Relaxed surfaces of HfTiC2 (R-3m)

Miller indices refer to the conventional cell with roughly a = 3.2 Å, c = 15.5 Å. A slab's termination, or an adsorbate's site, needn't be the most stable one. Unless it was free, the lattice is the bulk crystal's, which may come from another functional.

A (10-14) slab (8 C, 4 Hf and 4 Ti atoms), relaxed in r2SCAN:
16
Lattice="3.1819 0 0 0 6.3434 0 0 0 21.81" pbc="T T F"
C 0 3.206 7.504
Hf 1.591 1.551 7.57
C 0 6.261 7.556
Ti 1.591 4.753 7.674
C 1.591 1.514 9.797
Hf 0 3.142 9.793
C 1.591 4.79 9.756
Ti 0 6.334 9.802
C 0 0.041 12.013
Ti 1.591 1.564 12.008
Hf 1.591 4.757 12.017
C 0 3.108 12.054
Ti 0 3.146 14.137
Hf 0 0.005 14.24
C 1.591 1.637 14.254
C 1.591 4.693 14.306

A (10-14) slab with H added as an adsorbate (16 C, 1 H, 8 Hf and 8 Ti atoms), relaxed in r2SCAN with the first 16 atoms held:
33
Lattice="-6.3637 0 0 -3.1819 -6.3434 0 0 0 21.81" pbc="T T F"
Hf -7.955 -4.793 6.32
Hf -4.773 -4.793 6.32
C -6.364 -3.138 6.254
C -3.182 -3.138 6.254
C -6.364 -0.082 6.306
C -3.182 -0.082 6.306
Ti -4.773 -1.591 6.424
Ti -1.591 -1.591 6.424
C -7.955 -4.829 8.547
C -4.773 -4.829 8.547
Hf -6.364 -3.201 8.543
Hf -3.182 -3.201 8.543
C -4.773 -1.553 8.506
C -1.591 -1.553 8.506
Ti -6.364 -0.009 8.552
Ti -3.182 -0.009 8.552
Ti -7.955 -4.788 10.734
Ti -4.773 -4.774 10.74
C -6.37 -6.304 10.778
C -3.176 -6.304 10.778
C -6.362 -3.232 10.813
C -3.184 -3.232 10.813
Hf -4.773 -1.592 10.774
Hf -1.591 -1.583 10.756
Ti -6.409 -3.218 12.863
Ti -3.136 -3.218 12.863
Hf -6.337 -6.304 12.976
Hf -3.208 -6.304 12.976
C -7.955 -4.695 13.007
C -4.773 -4.706 13.018
C -1.591 -1.65 13.056
C -4.773 -1.64 13.102
H -4.773 -1.913 14.185

A (10-14) slab with Cl added as an adsorbate (16 C, 1 Cl, 8 Hf and 8 Ti atoms), relaxed in r2SCAN with the first 16 atoms held:
33
Lattice="-6.3637 0 0 -3.1819 -6.3434 0 0 0 21.81" pbc="T T F"
Hf -7.955 -4.793 6.32
Hf -4.773 -4.793 6.32
C -6.364 -3.138 6.254
C -3.182 -3.138 6.254
C -6.364 -0.082 6.306
C -3.182 -0.082 6.306
Ti -4.773 -1.591 6.424
Ti -1.591 -1.591 6.424
C -7.955 -4.829 8.547
C -4.773 -4.829 8.547
Hf -6.364 -3.201 8.543
Hf -3.182 -3.201 8.543
C -4.773 -1.553 8.506
C -1.591 -1.553 8.506
Ti -6.364 -0.009 8.552
Ti -3.182 -0.009 8.552
C -3.182 -6.299 10.722
C -6.364 -6.307 10.771
Ti -7.978 -4.791 10.785
Ti -4.749 -4.791 10.785
C -6.364 -3.224 10.796
C -3.182 -3.243 10.8
Hf -4.787 -1.573 10.786
Hf -1.577 -1.573 10.786
C -7.934 -4.707 12.948
C -4.794 -4.707 12.948
Ti -6.364 -3.224 12.883
Ti -3.182 -3.185 12.894
C -4.75 -1.674 13.028
C -1.614 -1.674 13.028
Hf -3.182 -0.003 13.013
Hf -6.364 -0.011 13.263
Cl -3.177 -6.256 15.648

A (10-14) slab with Cl added as an adsorbate (16 C, 1 Cl, 8 Hf and 8 Ti atoms), relaxed in r2SCAN with the first 16 atoms held:
33
Lattice="-6.3637 0 0 -3.1819 -6.3434 0 0 0 21.81" pbc="T T F"
Hf -7.955 -4.793 6.32
Hf -4.773 -4.793 6.32
C -6.364 -3.138 6.254
C -3.182 -3.138 6.254
C -6.364 -0.082 6.306
C -3.182 -0.082 6.306
Ti -4.773 -1.591 6.424
Ti -1.591 -1.591 6.424
C -7.955 -4.829 8.547
C -4.773 -4.829 8.547
Hf -6.364 -3.201 8.543
Hf -3.182 -3.201 8.543
C -4.773 -1.553 8.506
C -1.591 -1.553 8.506
Ti -6.364 -0.009 8.552
Ti -3.182 -0.009 8.552
C -6.362 -6.304 10.772
C -3.184 -6.304 10.772
Ti -7.955 -4.788 10.783
Ti -4.773 -4.8 10.776
C -6.362 -3.233 10.787
C -3.184 -3.233 10.787
Hf -4.773 -1.573 10.775
Hf -1.591 -1.567 10.789
C -7.955 -4.636 12.873
Ti -6.357 -3.205 12.862
Ti -3.189 -3.205 12.862
C -4.773 -4.746 12.991
C -4.773 -1.756 12.963
C -1.591 -1.63 13.057
Hf -6.344 -0.008 13.136
Hf -3.202 -0.008 13.136
Cl -7.955 -6.306 15.297
